Relaxed structures: amorphous Ge10Sb10Te58Se22

A learned potential made each cell by melting and quenching, and DFT then relaxed it at 0 K.

A cell of the glass, with its volume free (10 Ge, 10 Sb, 22 Se and 58 Te atoms), relaxed in r2SCAN+rVV10:
100
Lattice="15.0579 0 0 0 15.0579 0 0 0 15.0579" pbc="T T T"
Te 0.59 10.592 0.181
Ge 8.835 13.268 0.308
Ge 5.452 3.539 0.619
Te 12.524 7.107 0.645
Se 3.194 14.481 0.742
Se 10.443 11.561 0.87
Te 8.191 6.406 1.113
Te 13.457 14.05 1.164
Sb 6.627 10.113 1.321
Se 3.274 3.048 1.545
Ge 2.514 5.301 1.874
Se 9.077 15.002 1.877
Sb 5.569 14.373 1.968
Te 13.576 3.039 2.29
Te 10.834 3.278 2.349
Se 4.29 6.761 2.422
Te 3.998 10.374 2.386
Te 7.231 4.034 2.479
Sb 10.669 6.224 2.613
Te 14.677 11.748 2.895
Ge 9.693 11.24 3.16
Te 0.457 8.215 3.34
Te 1.081 0.722 3.413
Se 7.48 11.891 3.481
Se 10.185 8.983 3.686
Te 4.016 12.772 3.827
Te 5.594 1.689 3.877
Te 0.896 5.478 3.93
Se 11.023 12.299 4.793
Te 14.865 13.755 4.844
Sb 3.777 6.937 5.005
Se 6.092 8.269 5.067
Te 2.156 9.451 5.152
Te 12.888 6.436 5.33
Te 12.501 3.379 5.388
Sb 12.11 9.991 5.355
Te 7.948 1.582 5.513
Te 2.033 1.99 5.621
Se 9.128 5.687 5.601
Te 12.22 0.502 5.988
Te 7.562 13.421 6.21
Te 3.943 15.012 6.177
Se 5.564 4.72 6.432
Ge 7.116 6.575 6.412
Ge 10.889 6.76 6.919
Se 10.662 9.088 7.404
Te 4.952 10.253 7.368
Te 7.621 10.913 7.355
Te 2.12 13.2 7.427
Te 10.39 1.73 7.738
Te 12.949 12.276 7.652
Te 13.83 3.691 7.848
Ge 6.795 1.688 7.923
Te 1.448 5.58 7.932
Te 0.13 8.925 7.972
Sb 14.623 0.962 8.117
Se 3.399 7.337 8.316
Te 4.232 2.152 8.539
Ge 5.144 5.779 8.577
Se 7.134 7.091 8.75
Te 10.485 12.377 8.849
Se 8.131 3.456 8.883
Te 7.245 14.354 8.894
Te 11.104 5.577 9.235
Te 4.115 12.221 9.205
Te 15.035 11.31 9.401
Te 0.041 6.688 10.021
Sb 10.423 15.052 10.009
Te 1.364 2.039 10.22
Se 4.775 4.116 10.235
Te 13.223 0.186 10.424
Te 10.467 8.027 10.499
Te 2.571 10.517 11.069
Te 6.923 10.657 11.112
Te 7.766 3.172 11.388
Te 14.892 3.991 11.42
Ge 13.288 10.138 11.429
Te 10.472 2.757 11.851
Te 9.587 10.753 12.124
Se 4.58 14.06 12.134
Te 6.052 8.348 12.164
Te 9.404 6.682 12.738
Te 0.384 9.108 12.79
Se 12.653 12.024 12.814
Se 0.9 13.918 12.827
Te 2.775 4.941 12.89
Se 9.338 14.343 13.328
Sb 2.997 12.366 13.377
Sb 3.637 0.893 13.672
Te 11.759 5.268 13.724
Te 12.56 0.781 14.091
Te 5.26 5.547 14.053
Ge 14.452 12.685 14.21
Te 9.661 9.117 14.318
Te 4.589 9.362 14.348
Se 6.08 1.529 14.535
Te 14.194 3.057 14.588
Sb 9.773 1.479 14.754
Te 1.034 5.919 14.862
Se 6.717 12.257 14.857

A cell of the glass, with its volume free (10 Ge, 10 Sb, 22 Se and 58 Te atoms), relaxed in r2SCAN+rVV10:
100
Lattice="15.1653 0 0 0 15.1653 0 0 0 15.1653" pbc="T T T"
Te 3.365 10.123 0.11
Te 4.482 2.635 0.248
Ge 8.471 3.222 0.301
Te 13.324 1.528 0.375
Te 9.714 14.609 0.363
Sb 0.743 13.3 0.631
Sb 9.545 6.518 0.667
Te 13.433 7.206 0.869
Te 6.116 11.914 0.906
Te 7.494 0.894 1.053
Se 11.077 10.332 1.058
Te 0.399 5.407 1.248
Ge 12.98 11.753 1.414
Te 2.383 2.579 2.004
Te 4.118 7.756 1.991
Te 7.383 9.934 2.434
Se 14.699 10.386 2.419
Te 9.35 4.331 2.579
Te 13.728 2.541 3.029
Te 11.879 13.51 2.978
Te 6.259 4.487 3.189
Te 12.137 6.636 3.235
Te 1.415 7.244 3.167
Te 2.564 13.278 3.612
Te 0.53 0.282 3.769
Te 4.532 9.757 3.928
Te 5.04 0.381 4.023
Te 3.508 4.238 4.102
Ge 0.801 11.465 4.197
Te 11.206 2.032 4.26
Te 8.447 11.574 4.465
Te 10.995 10.652 4.647
Te 8.316 7.235 4.824
Ge 13.674 14.102 4.767
Te 14.08 7.778 4.904
Sb 5.772 2.769 5.358
Te 2.091 9.499 5.384
Se 8.466 1.654 5.685
Se 14.505 12.215 5.948
Te 15.095 3.651 6.068
Sb 6.332 14.026 6.058
Se 4.242 12.37 6.233
Te 12.191 0.426 6.325
Te 10.325 8.449 6.257
Te 4.376 6.429 6.516
Te 6.317 8.389 6.544
Te 13.672 5.86 6.866
Se 10.322 4.589 7.349
Te 9.73 13.554 7.569
Ge 8.663 2.896 7.662
Sb 3.196 0.339 8.11
Se 5.872 0.395 8.063
Se 3.306 2.94 8.173
Se 6.694 4.059 8.43
Te 1.719 7.234 8.474
Te 15.001 0.613 8.627
Te 4.606 11.207 8.563
Te 12.491 10.36 8.673
Te 1.766 11.6 8.758
Sb 0.819 3.293 8.933
Te 8.093 11.745 8.923
Te 12.046 13.039 9.033
Te 7.679 7.778 9.054
Ge 9.612 5.975 9.15
Se 9.103 1.642 9.637
Se 11.701 7.024 9.614
Te 4.331 7.323 9.592
Ge 7.675 3.364 10.499
Sb 6.279 13.446 10.455
Te 0.149 8.027 10.627
Sb 10.713 9.241 10.573
Te 3.377 15.096 10.913
Te 12.997 3.477 11.095
Te 1.018 10.714 11.189
Te 14.889 14.913 11.24
Se 9.085 5.109 11.303
Sb 4.153 4.186 11.618
Te 1.956 2.326 11.752
Te 12.488 0.941 12.042
Se 4.02 8.439 11.966
Se 7.971 14.847 11.971
Se 6.102 2.498 12.073
Se 5.679 11.438 12.111
Se 10.869 12.264 12.541
Sb 2 7.033 12.711
Se 12.165 8.799 12.74
Te 14.963 4.457 12.765
Ge 8.908 13.311 13.424
Se 8.527 9.39 13.712
Te 2.544 12.523 13.741
Se 10.123 2.937 13.811
Ge 7.336 11.469 13.777
Ge 10.756 10.301 13.875
Se 3.727 4.839 14.141
Te 3.927 14.913 14.428
Te 0.947 8.988 14.454
Se 13.742 12.59 14.507
Te 11.592 4.991 14.573
Te 7.24 5.428 14.682
Te 0.785 0.811 14.847

A cell of the glass, with its volume free (10 Ge, 10 Sb, 22 Se and 58 Te atoms), relaxed in r2SCAN+rVV10:
100
Lattice="15.1806 0 0 0 15.1806 0 0 0 15.1806" pbc="T T T"
Te 1.492 0.729 0.144
Te 6.967 8.173 0.234
Te 7.983 14.108 0.299
Te 10.931 8.403 0.375
Te 2.157 3.349 0.473
Te 0.089 8.872 0.54
Te 9.59 10.85 0.462
Se 4.468 14.049 0.456
Sb 4.376 11.355 1.081
Te 13.551 12.908 1.223
Sb 12.603 0.331 1.652
Te 4.971 4.657 1.953
Ge 11.357 11.859 2.105
Te 9.211 4.915 2.225
Se 12.711 4.002 2.444
Se 2.266 12.01 2.512
Te 8.27 1.421 2.94
Te 10.444 7.309 2.927
Te 4.281 8.599 2.912
Te 6.906 6.338 2.954
Te 1.484 4.142 3.113
Te 6.124 12.261 3.054
Sb 5.536 2.15 3.348
Se 12.221 9.953 3.266
Se 14.496 0.554 3.438
Sb 1.345 9.807 3.422
Ge 14.396 2.884 3.633
Te 9.96 13.303 3.717
Se 14.434 7.154 4.438
Te 2.407 1.762 4.741
Sb 12.503 5.38 4.81
Te 5.525 10.161 4.812
Se 0.095 11.767 4.812
Te 9.689 2.442 5.111
Ge 13.04 11.14 5.147
Se 6.116 3.228 5.614
Se 2.951 5.581 5.694
Te 11.9 13.397 5.75
Se 14.136 3.587 5.872
Te 8.855 5.867 6.02
Te 2.984 14.441 6.211
Te 5.775 14.656 6.278
Te 8.281 8.458 6.631
Ge 14.683 8.016 6.66
Te 1.794 9.289 6.714
Sb 3.762 3.364 6.769
Te 9.354 0.47 7.036
Te 12.711 9.638 7.219
Se 14.125 0.447 7.704
Se 7.919 11.602 7.76
Te 11.96 6.123 7.938
Sb 2.972 6.949 7.881
Te 5.69 8.043 7.945
Te 14.364 13.138 8.128
Te 11.353 3.409 8.215
Ge 6.169 13.105 8.327
Sb 7.161 1.513 8.631
Te 8.585 4.493 8.681
Te 14.662 6.415 8.721
Sb 0.855 1.852 8.854
Se 4.261 11.812 8.895
Te 5.633 5.171 9.231
Te 2.83 15.023 9.233
Te 9.298 8.406 9.437
Ge 7.915 10.589 9.938
Te 10.429 13.643 9.898
Se 6.957 14.494 10.07
Ge 12.833 12.678 10.246
Se 5.258 2.823 10.557
Se 13.068 10.308 10.561
Ge 5.436 10.559 10.591
Te 2.341 5.161 10.765
Se 1.491 11.554 10.902
Te 4.144 8.283 10.959
Te 8.393 2.674 11.113
Se 15.119 1.841 11.285
Te 11.21 2.463 11.317
Te 15.092 4.397 11.704
Te 9.199 12.041 11.741
Se 3.119 15.106 11.964
Te 11.15 5.964 12.064
Se 13.7 13.813 12.154
Te 10.34 8.665 12.328
Ge 2.935 12.799 12.355
Te 7.593 8.231 12.663
Se 5.09 11.723 12.689
Ge 15.128 11.996 12.712
Te 4.156 3.431 12.901
Te 2.291 9.031 12.864
Te 13.63 9.945 13.119
Sb 5.931 14.668 13.521
Te 10.74 2.035 14.111
Te 5.37 6.198 14.079
Te 10.397 14.474 14.195
Se 1.559 12.629 14.337
Te 6.159 2.142 14.478
Te 12.236 5.465 14.551
Te 14.034 1.461 14.655
Te 14.915 6.278 14.663
Te 2.937 7.299 15.042

A cell of the glass, with its volume free (10 Ge, 10 Sb, 22 Se and 58 Te atoms), relaxed in r2SCAN+rVV10:
100
Lattice="15.0023 0 0 0 15.0023 0 0 0 15.0023" pbc="T T T"
Te 3.445 2.629 0.013
Te 5.524 11.726 0.072
Te 4.162 5.906 0.167
Te 0.019 10.887 0.276
Te 4.625 0.059 0.388
Te 2.647 8.353 0.385
Te 10.88 10.317 0.372
Se 10.101 2.327 0.736
Ge 12.329 3.175 0.81
Se 12.164 5.558 0.89
Te 8.054 13.249 0.853
Te 1.038 14.905 1.044
Te 13.474 14.046 1.443
Te 8.878 6.493 1.601
Te 14.686 8.644 1.876
Te 7.021 3.517 2.146
Te 6.804 8.326 2.071
Sb 3.914 11.971 2.362
Te 10.309 14.592 2.351
Te 6.107 0.911 2.668
Se 0.877 5.507 2.662
Se 13.215 2.661 2.945
Sb 4.828 5.245 2.898
Te 3.562 9.154 2.882
Te 8.649 10.626 2.925
Sb 13.282 5.283 3.332
Se 3.523 3.083 3.487
Te 12.494 9.152 3.55
Se 0.291 12.008 3.813
Te 10.759 12.491 4.086
Te 5.954 12.321 4.318
Ge 1.697 4.258 4.486
Te 10.261 5.442 4.7
Se 2.728 14.822 4.754
Te 9.304 2.51 4.95
Ge 14.398 10.131 5.024
Sb 7.273 7.26 5.107
Se 8.01 0.098 5.207
Se 0.913 8.308 5.332
Te 9.188 9.353 5.413
Se 0.225 2.694 5.477
Ge 1.138 13.277 5.63
Te 11.705 1.446 5.9
Te 4.88 8.621 5.93
Ge 4.25 13.415 5.953
Se 2.497 5.4 6.43
Te 12.304 5.835 6.547
Se 2.608 12.004 7.026
Ge 6.909 0.844 7.121
Te 14.34 14.409 7.095
Se 6.023 3.041 7.166
Se 13.96 10.638 7.331
Ge 0.315 8.699 7.578
Se 7.572 6.524 7.689
Te 10.849 12.658 7.661
Sb 0.909 3.772 7.805
Sb 8.41 3.966 7.801
Te 8.061 11.351 7.916
Se 5.226 14.373 7.926
Ge 10.748 0.276 8.077
Te 5.511 10.063 8.201
Te 11.862 3.842 8.437
Se 2.674 1.934 8.461
Se 8.595 1.038 8.868
Se 14.224 7.01 8.86
Te 9.921 8.204 8.928
Te 4.636 5.925 9.025
Se 2.22 8.963 9.001
Sb 1.275 14.809 9.146
Te 12.057 9.501 10.222
Te 14.487 1.682 10.288
Ge 1.123 7.324 10.333
Te 6.889 12.421 10.309
Te 11.855 0.793 10.499
Te 6.07 7.895 10.489
Te 11.553 12.227 10.489
Te 8.061 4.618 10.758
Te 2.672 5.292 10.819
Ge 10.035 6.36 10.787
Te 12.33 5.113 10.9
Te 2.946 11.434 10.908
Te 0.188 11.967 10.866
Te 5.895 2.049 11.369
Te 3.467 13.791 12.243
Se 8.926 14.785 12.191
Te 3.253 2.169 12.327
Te 7.801 10.758 12.284
Se 0.578 8.378 12.375
Te 4.391 8.7 12.405
Te 9.865 7.585 13.069
Te 0.668 13.844 13.177
Te 9.46 3.394 13.356
Te 12.902 10.267 13.491
Te 13.801 6.894 13.552
Sb 9.715 12.494 13.608
Sb 7.423 1.199 13.666
Te 13.754 2.508 13.722
Te 0.495 4.665 13.889
Te 12.637 14.26 13.857
Sb 7.914 5.795 13.998

A cell of the glass, with its volume free (10 Ge, 10 Sb, 22 Se and 58 Te atoms), relaxed in r2SCAN+rVV10:
100
Lattice="15.1491 0 0 0 15.1491 0 0 0 15.1491" pbc="T T T"
Te 7.308 5.356 0.019
Te 7.932 14.841 0.115
Te 6.354 12.531 0.285
Ge 10.296 10.551 0.359
Te 12.98 2.978 0.63
Se 12.392 9.513 0.745
Ge 14.224 5.339 0.784
Te 1.67 5.004 0.871
Te 2.752 0.773 1.13
Se 0.935 9.003 1.336
Sb 14.784 0.711 1.838
Sb 11.226 7.458 1.849
Sb 4.854 7.455 1.923
Te 10.727 3.769 2.323
Se 9.649 11.805 2.259
Te 1.718 13.633 2.366
Se 6.763 9.095 2.54
Se 13.608 6.659 2.716
Te 8.221 0.448 2.802
Se 6.062 12.369 2.833
Te 8.128 5.122 3.248
Te 2.647 8.642 3.287
Se 13.535 11.388 3.287
Te 5.571 3.713 3.386
Te 12.348 0.177 3.502
Te 1.514 5.67 3.64
Te 5.722 14.747 3.631
Ge 11.254 10.948 3.785
Te 2.961 2.149 3.893
Te 0.176 3.072 4.047
Se 10.774 8.621 4.216
Te 12.697 4.383 4.592
Sb 7.458 8.136 4.928
Sb 13.341 13.235 5.142
Te 2.166 14.319 5.107
Te 4.739 7.379 5.52
Te 1.717 11.649 5.849
Se 11 12.222 5.767
Te 9.055 4.591 5.904
Te 8.954 1.867 6
Sb 5.592 4.584 6.087
Te 14.217 9.035 6.058
Te 12.162 2.145 6.212
Te 4.405 11.068 6.255
Te 5.988 1.535 6.529
Te 7.645 10.465 6.54
Te 3.074 3.33 6.66
Te 0.751 5.288 6.696
Te 0.138 1.188 7.477
Te 11.901 8.211 7.485
Te 1.054 7.987 7.57
Te 11.909 4.264 8.121
Te 8.26 8.236 8.22
Te 2.402 14.917 8.308
Se 7.668 13.622 8.456
Te 5.564 7.618 8.882
Se 14.053 12.995 8.911
Te 4.624 11.778 8.973
Sb 5.674 0.068 9.239
Te 7.523 2.199 9.509
Te 5.056 4.135 9.771
Te 9.148 5.383 9.769
Ge 1.1 13.208 9.815
Se 11.352 0.654 9.881
Te 0.054 2.504 9.982
Ge 12.598 2.659 10.044
Te 2.797 5.95 9.96
Te 12.849 8.618 10.026
Te 2.263 10.869 9.995
Se 11.083 11.54 10.073
Te 14.394 6.294 10.171
Ge 12.972 12.695 10.997
Sb 8.302 13.454 10.972
Te 3.846 2.117 11.22
Se 7.694 10.962 11.365
Te 7.232 5.417 11.739
Te 5.848 7.83 11.659
Se 5.86 13.966 11.769
Se 1.087 14.512 11.826
Ge 9.945 10.665 11.993
Se 11.901 3.592 12.123
Te 12.307 14.941 12.184
Te 8.143 2.091 12.252
Se 14.278 11.152 12.282
Ge 13.701 5.133 12.401
Te 10.367 8.189 12.563
Se 1.371 8.291 12.728
Sb 2.747 6.078 12.789
Te 0.747 3.857 12.984
Sb 5.72 1.181 13.394
Ge 0.383 12.861 13.405
Se 10.525 12.15 13.775
Se 13.193 6.625 14.182
Te 2.689 11.948 14.158
Ge 2.324 9.414 14.628
Te 8.64 8.666 14.73
Te 9.55 3.782 14.813
Te 5.082 3.743 14.891
Se 4.637 8.921 14.89
Te 13.731 13.82 15.011

A cell of the glass, with its volume free (10 Ge, 10 Sb, 22 Se and 58 Te atoms), relaxed in r2SCAN+rVV10:
100
Lattice="15.1022 0 0 0 15.1022 0 0 0 15.1022" pbc="T T T"
Te 3.121 1.981 0.043
Se 11.28 0.261 0.124
Te 8.049 11.778 0.141
Te 9.447 5.297 0.372
Te 14.186 5.705 0.693
Sb 11.725 8 0.705
Ge 6.317 13.648 0.679
Se 13.214 10.058 1.13
Se 7.306 0.63 1.305
Sb 0.465 9.002 1.303
Se 1.237 11.524 1.534
Se 4.219 13.334 1.769
Te 6.998 8.085 2.036
Te 12.299 13.842 1.962
Te 14.708 0.023 2.272
Ge 7.98 10.525 2.429
Te 2.792 5.975 2.473
Te 11.278 2.419 2.643
Te 2.481 1.787 2.798
Te 0.793 3.994 3.079
Se 10.159 10.225 3.346
Te 5.708 4.95 3.401
Te 3.884 9.349 3.453
Te 11.76 6.442 3.57
Ge 4.542 11.84 3.645
Te 15.054 8.382 4.126
Te 13.745 1.926 4.242
Se 6.871 11.771 4.163
Sb 9.438 7.831 4.388
Te 14.049 12.475 4.449
Te 9.694 13.784 4.566
Te 9.74 1.403 4.687
Te 8.238 4.639 4.729
Te 5.947 1.135 4.799
Sb 4.188 3.317 5.175
Te 2.964 13.09 5.327
Sb 2.093 9.579 5.655
Te 13.194 10.073 5.712
Te 1.128 1.214 5.843
Sb 12.205 14.088 6.026
Te 11.819 5.289 6.15
Se 6.565 7.871 6.208
Te 14.625 5.397 6.36
Ge 4.77 14.633 6.453
Se 2.707 7.196 6.618
Ge 7.082 5.62 6.806
Te 10.552 7.858 7.1
Te 9.212 10.596 7.319
Se 5.141 4.407 7.416
Ge 4.68 8.044 7.639
Se 6.524 13.395 7.572
Se 4.557 10.418 7.73
Te 0.377 3.134 7.794
Te 11.816 11.81 7.782
Te 11.473 2.325 7.935
Te 14.555 13.814 8.015
Se 3.869 0.719 8.263
Te 7.516 1.359 8.541
Se 8.602 5.612 8.701
Te 0.631 10.24 8.819
Te 10.083 0.334 9.282
Ge 3.073 10.605 9.587
Te 11.722 4.506 9.697
Se 5.344 7.276 9.746
Te 15.016 7.296 9.9
Sb 5.673 14.247 9.889
Te 1.248 0.787 9.992
Te 7.175 3.775 9.972
Te 12.579 8.547 10.005
Te 8.481 10.277 9.974
Te 12.904 14.045 10.277
Te 14.342 4.538 10.668
Se 3.688 12.479 10.846
Te 8.273 12.826 10.916
Te 2.884 4.683 11.201
Te 3.475 8.483 11.277
Te 13.906 1.349 11.39
Sb 14.86 11.735 11.44
Te 3.307 2.015 11.508
Se 12.735 10.278 11.907
Ge 8.464 3.327 12.315
Se 8.861 0.955 12.574
Sb 5.595 9.841 12.837
Te 6.777 7.253 12.894
Te 10.502 4.9 12.953
Te 1.251 9.801 13.04
Te 11.474 13.664 13.251
Te 1.107 5.267 13.548
Se 5.596 14.288 13.568
Te 6.186 3.453 13.668
Se 12.971 6.937 13.815
Ge 7.014 1.036 14.084
Te 0.594 2.305 14.097
Te 13.884 12.596 14.153
Te 0.905 14.469 14.194
Se 9.927 9.264 14.346
Sb 2.808 11.736 14.56
Te 3.446 5.989 14.882
Ge 8.325 7.596 14.929
Se 4.375 9.652 15.096
